Relaxed crystal structures

ScFe3Si2 (P6/mmm), relaxed in r2SCAN:
{"group": "P6/mmm", "cell": {"a": 4.954, "c": 3.79}, "sites": [["Sc", "1a", 0, 0, 0], ["Fe", "3g", 0.5, 0, 0.5], ["Si", "2c", "1/3", "2/3", 0]]}

ScFe3Si2 (Pmmn), relaxed in r2SCAN:
{"group": "Pmmn", "origin": 2, "cell": {"a": 11.354, "b": 3.276, "c": 13.079}, "sites": [["Sc", "2b", 0.25, 0.75, 0.4649], ["Sc", "4f", 0.5764, 0.25, 0.7953], ["Fe", "2a", 0.25, 0.25, 0.2934], ["Fe", "4f", 0.6231, 0.25, 0.3008], ["Fe", "2a", 0.25, 0.25, 0.8259], ["Fe", "4f", 0.4468, 0.25, 0.5623], ["Fe", "2b", 0.25, 0.75, -0.0034], ["Fe", "4f", 0.4183, 0.25, 1.0069], ["Si", "2a", 0.25, 0.25, 0.1222], ["Si", "4f", 0.4251, 0.25, 0.3775], ["Si", "2a", 0.25, 0.25, 0.6349], ["Si", "4f", 0.5923, 0.25, 0.122]]}

MnFe3 (Pm-3n), relaxed in r2SCAN:
{"group": "Pm-3n", "cell": {"a": 4.605}, "sites": [["Mn", "2a", 0, 0, 0], ["Fe", "6c", 0.25, 0, 0.5]]}

Fe2CrAl (F-43m), relaxed in r2SCAN:
{"group": "F-43m", "cell": {"a": 5.866}, "sites": [["Al", "4a", 0, 0, 0], ["Fe", "4b", 0.5, 0.5, 0.5], ["Fe", "4c", 0.25, 0.25, 0.25], ["Cr", "4d", 0.75, 0.75, 0.75]]}
